Relaxed structures: Pmmn Cu3Sn(001) on Fm-3m Be2C(111)

3 cells of Cu3Sn(001) on 8 of Be2C(111), with [010] along [1-21]; the film is strained by −3.0% and −4.8% in the plane and +5.1% along its normal. The learned potential PET-MAD placed the film on the substrate, for up to three pairs of terminations. DFT then relaxed up to 6 Å on each side of the interface, with the rest of the substrate held and the rest of the film rigid, and the same atoms of each slab alone.

The interface (128 Be, 64 C, 54 Cu and 18 Sn atoms), relaxed in r2SCAN+rVV10:
264
Lattice="0 5.2971 0 -12.2332 0 0 0 0 48" pbc="T T F"
Be -10.704 0.885 7.072
Be -7.645 0.885 7.072
Be -4.587 0.885 7.072
Be -1.529 0.885 7.072
Be -9.175 3.534 7.072
Be -6.116 3.534 7.072
Be -3.058 3.534 7.072
Be 0 3.534 7.072
C -12.232 1.767 7.545
C -9.173 1.767 7.545
C -6.115 1.767 7.545
C -3.057 1.767 7.545
C -10.703 4.415 7.545
C -7.644 4.415 7.545
C -4.586 4.415 7.545
C -1.528 4.415 7.545
Be -9.174 0.002 8.166
Be -6.115 0.002 8.166
Be -3.057 0.002 8.166
Be 0.001 0.002 8.166
Be -10.703 2.65 8.166
Be -7.645 2.65 8.166
Be -4.586 2.65 8.166
Be -1.528 2.65 8.166
Be -12.232 1.767 9.421
Be -9.174 1.767 9.421
Be -6.115 1.767 9.421
Be -3.057 1.767 9.421
Be -10.703 4.415 9.421
Be -7.645 4.415 9.421
Be -4.586 4.415 9.421
Be -1.528 4.415 9.421
C -9.175 0.001 10.058
C -6.116 0.001 10.058
C -3.058 0.001 10.058
C 0 0.001 10.058
C -10.704 2.649 10.058
C -7.646 2.649 10.058
C -4.587 2.649 10.058
C -1.529 2.649 10.058
Be -10.704 0.883 10.667
Be -7.645 0.883 10.667
Be -4.587 0.883 10.667
Be -1.529 0.883 10.667
Be -9.174 3.532 10.667
Be -6.116 3.532 10.667
Be -3.058 3.532 10.667
Be 0 3.532 10.667
Be -9.175 0 11.909
Be -6.117 0 11.909
Be -3.058 0 11.909
Be 0 0 11.909
Be -10.704 2.649 11.909
Be -7.646 2.649 11.909
Be -4.587 2.649 11.909
Be -1.529 2.649 11.909
C -10.704 0.883 12.533
C -7.646 0.883 12.533
C -4.587 0.883 12.533
C -1.529 0.883 12.533
C -9.175 3.531 12.533
C -6.117 3.531 12.533
C -3.058 3.531 12.533
C 0 3.531 12.533
Be -9.175 1.766 13.157
Be -6.117 1.766 13.157
Be -3.058 1.766 13.157
Be 0 1.766 13.157
Be -10.704 4.414 13.157
Be -7.646 4.414 13.157
Be -4.587 4.414 13.157
Be -1.529 4.414 13.157
Be -10.704 0.883 14.406
Be -7.646 0.883 14.406
Be -4.587 0.883 14.406
Be -1.529 0.883 14.406
Be -9.175 3.531 14.406
Be -6.117 3.531 14.406
Be -3.058 3.531 14.406
Be 0 3.531 14.406
C -9.175 1.766 15.03
C -6.117 1.766 15.03
C -3.058 1.766 15.03
C 0 1.766 15.03
C -10.704 4.414 15.03
C -7.646 4.414 15.03
C -4.587 4.414 15.03
C -1.529 4.414 15.03
Be -9.175 0 15.654
Be -6.117 0 15.654
Be -3.058 0 15.654
Be 0 0 15.654
Be -10.704 2.649 15.654
Be -7.646 2.649 15.654
Be -4.587 2.649 15.654
Be -1.529 2.649 15.654
Be -9.175 1.766 16.903
Be -6.117 1.766 16.903
Be -3.058 1.766 16.903
Be 0 1.766 16.903
Be -10.704 4.414 16.903
Be -7.646 4.414 16.903
Be -4.587 4.414 16.903
Be -1.529 4.414 16.903
C -9.175 0 17.527
C -6.117 0 17.527
C -3.058 0 17.527
C 0 0 17.527
C -10.704 2.649 17.527
C -7.646 2.649 17.527
C -4.587 2.649 17.527
C -1.529 2.649 17.527
Be -10.704 0.883 18.151
Be -7.646 0.883 18.151
Be -4.587 0.883 18.151
Be -1.529 0.883 18.151
Be -9.175 3.531 18.151
Be -6.117 3.531 18.151
Be -3.058 3.531 18.151
Be 0 3.531 18.151
Be -9.175 0 19.4
Be -6.117 0 19.4
Be -3.058 0 19.4
Be 0 0 19.4
Be -10.704 2.649 19.4
Be -7.646 2.649 19.4
Be -4.587 2.649 19.4
Be -1.529 2.649 19.4
C -10.704 0.883 20.024
C -7.646 0.883 20.024
C -4.587 0.883 20.024
C -1.529 0.883 20.024
C -9.175 3.531 20.024
C -6.117 3.531 20.024
C -3.058 3.531 20.024
C 0 3.531 20.024
Be -9.175 1.766 20.648
Be -6.117 1.766 20.648
Be -3.058 1.766 20.648
Be 0 1.766 20.648
Be -10.704 4.414 20.648
Be -7.646 4.414 20.648
Be -4.587 4.414 20.648
Be -1.529 4.414 20.648
Be -10.704 0.886 21.897
Be -7.646 0.884 21.894
Be -4.588 0.878 21.891
Be -1.529 0.884 21.894
Be -12.232 3.53 21.903
Be -9.177 3.53 21.903
Be -6.121 3.531 21.892
Be -3.054 3.531 21.892
C -9.171 1.757 22.515
C -6.108 1.769 22.512
C -3.067 1.769 22.512
C -0.003 1.757 22.515
C -10.704 4.427 22.534
C -7.653 4.417 22.514
C -4.587 4.4 22.509
C -1.522 4.418 22.514
Be -9.169 0.003 23.129
Be -6.112 0.001 23.129
Be -3.063 0.001 23.129
Be -0.006 0.004 23.129
Be -7.652 2.645 23.134
Be -4.587 2.641 23.099
Be -1.523 2.646 23.134
Be -10.704 2.648 23.151
Be -12.225 1.759 24.429
Be -9.184 1.759 24.429
Be -6.129 1.77 24.425
Be -3.046 1.77 24.425
Be -10.704 4.436 24.448
Be -7.632 4.422 24.414
Be -4.588 4.404 24.405
Be -1.543 4.423 24.414
C -6.104 0 24.973
C -3.071 0 24.973
C -10.704 2.653 24.979
C -7.644 2.654 24.993
C -1.531 2.654 24.992
C -9.155 0.008 25.096
C -0.019 0.008 25.097
C -4.587 2.65 25.078
Be -4.588 0.819 25.53
Be -12.21 3.535 25.531
Be -9.199 3.535 25.531
Be -7.585 0.887 25.621
Be -1.589 0.888 25.622
Be -6.166 3.587 25.615
Be -3.008 3.587 25.614
Be -10.704 0.916 25.725
Cu -8.877 5.183 27.33
Cu -0.292 5.184 27.33
Sn -4.584 2.517 27.577
Sn -8.651 2.514 27.766
Sn -0.515 2.514 27.769
Cu -4.583 5.183 27.855
Cu -10.7 1.107 28.542
Cu -6.672 1.07 28.469
Cu -2.495 1.071 28.469
Cu -6.619 3.898 28.466
Cu -2.548 3.898 28.468
Cu -10.7 3.956 28.575
Cu -4.583 1.213 30.013
Cu -4.584 3.822 30.033
Cu -8.645 3.885 30.026
Cu -0.521 3.884 30.03
Cu -8.664 1.171 30.055
Cu -0.502 1.17 30.057
Cu -6.643 2.511 30.641
Cu -2.524 2.511 30.642
Cu -10.699 2.526 30.657
Sn -6.602 5.163 31.049
Sn -2.565 5.163 31.049
Sn -10.699 5.17 31.096
Sn -8.66 2.518 32.522
Sn -4.583 2.513 32.506
Sn -0.506 2.518 32.523
Cu -8.654 5.164 32.877
Cu -4.583 5.164 32.871
Cu -0.512 5.164 32.876
Cu -10.7 1.17 33.548
Cu -6.622 1.17 33.548
Cu -2.544 1.17 33.548
Cu -10.7 3.861 33.547
Cu -6.622 3.861 33.547
Cu -2.544 3.861 33.547
Cu -8.661 1.212 35.05
Cu -4.583 1.212 35.05
Cu -0.505 1.212 35.05
Cu -8.661 3.818 35.05
Cu -4.583 3.818 35.05
Cu -0.505 3.818 35.05
Cu -10.7 2.515 35.752
Cu -6.622 2.515 35.752
Cu -2.545 2.515 35.752
Sn -10.7 5.164 36.059
Sn -6.622 5.164 36.059
Sn -2.544 5.164 36.059
Sn -8.661 2.517 37.501
Sn -4.583 2.517 37.501
Sn -0.506 2.517 37.501
Cu -8.661 5.165 37.861
Cu -4.583 5.165 37.861
Cu -0.506 5.165 37.861
Cu -10.699 1.156 38.52
Cu -6.621 1.156 38.52
Cu -2.544 1.156 38.52
Cu -10.699 3.876 38.52
Cu -6.621 3.876 38.52
Cu -2.543 3.876 38.52
Cu -8.659 1.222 40.015
Cu -4.582 1.222 40.015
Cu -0.504 1.222 40.015
Cu -8.66 3.81 40.014
Cu -4.583 3.81 40.014
Cu -0.505 3.81 40.014
Cu -10.698 2.514 40.653
Cu -6.621 2.514 40.653
Cu -2.543 2.514 40.653
Sn -10.701 5.165 41.078
Sn -6.623 5.165 41.078
Sn -2.545 5.165 41.078

The strained slab of Pmmn Cu3Sn(001) alone (54 Cu and 18 Sn atoms), relaxed in r2SCAN+rVV10:
72
Lattice="0 5.2971 0 -12.2332 0 0 0 0 26.88" pbc="T T F"
Sn -8.661 2.509 6.572
Sn -4.583 2.509 6.571
Sn -0.505 2.509 6.572
Cu -8.661 5.158 7.003
Cu -4.583 5.158 7.002
Cu -0.505 5.158 7.003
Cu -10.699 1.157 7.656
Cu -6.622 1.157 7.656
Cu -2.544 1.157 7.656
Cu -10.699 3.861 7.656
Cu -6.622 3.862 7.655
Cu -2.544 3.861 7.655
Cu -8.66 1.215 9.13
Cu -4.583 1.215 9.129
Cu -0.505 1.215 9.13
Cu -8.66 3.804 9.13
Cu -4.583 3.804 9.129
Cu -0.505 3.804 9.13
Cu -10.699 2.51 9.789
Cu -6.621 2.51 9.788
Cu -2.544 2.51 9.788
Sn -10.699 5.158 10.218
Sn -6.621 5.158 10.218
Sn -2.544 5.158 10.218
Sn -8.66 2.51 11.629
Sn -4.583 2.51 11.628
Sn -0.505 2.51 11.629
Cu -8.66 5.159 12.026
Cu -4.583 5.159 12.027
Cu -0.505 5.159 12.026
Cu -10.699 1.164 12.686
Cu -6.622 1.164 12.686
Cu -2.544 1.164 12.686
Cu -10.699 3.856 12.685
Cu -6.621 3.856 12.685
Cu -2.544 3.856 12.685
Cu -8.66 1.207 14.188
Cu -4.583 1.207 14.188
Cu -0.505 1.207 14.188
Cu -8.66 3.813 14.189
Cu -4.582 3.813 14.189
Cu -0.505 3.813 14.189
Cu -10.7 2.51 14.89
Cu -6.622 2.51 14.89
Cu -2.544 2.51 14.89
Sn -10.699 5.159 15.198
Sn -6.622 5.159 15.198
Sn -2.544 5.159 15.198
Sn -8.661 2.512 16.64
Sn -4.583 2.512 16.64
Sn -0.505 2.512 16.64
Cu -8.661 5.159 16.999
Cu -4.583 5.159 16.999
Cu -0.505 5.159 16.999
Cu -10.698 1.15 17.658
Cu -6.621 1.15 17.658
Cu -2.543 1.15 17.658
Cu -10.698 3.87 17.658
Cu -6.621 3.87 17.658
Cu -2.543 3.87 17.658
Cu -8.659 1.216 19.153
Cu -4.581 1.216 19.153
Cu -0.503 1.216 19.153
Cu -8.66 3.804 19.152
Cu -4.582 3.804 19.152
Cu -0.504 3.804 19.152
Cu -10.698 2.509 19.792
Cu -6.62 2.509 19.792
Cu -2.543 2.509 19.792
Sn -10.7 5.159 20.216
Sn -6.623 5.159 20.216
Sn -2.545 5.159 20.216
